Relaxed surfaces of InTaS2 (P-6m2)

Miller indices refer to the conventional cell with roughly a = 3.3 Å, c = 8.3 Å. A slab's termination, or an adsorbate's site, needn't be the most stable one. Unless it was free, the lattice is the bulk crystal's, which may come from another functional.

A (0001) slab (2 In, 4 S and 2 Ta atoms), relaxed in r2SCAN+rVV10 with the first 3 atoms held:
8
Lattice="3.3203 0 0 -1.6601 2.8754 0 0 0 28.9819" pbc="T T F"
In 0 0 13.186
S 0 1.917 15.796
Ta 0 0 17.359
S 0 1.917 7.522
Ta 0 0 9.062
S 0 1.917 10.634
S 0 1.917 18.931
In 0 0 21.38
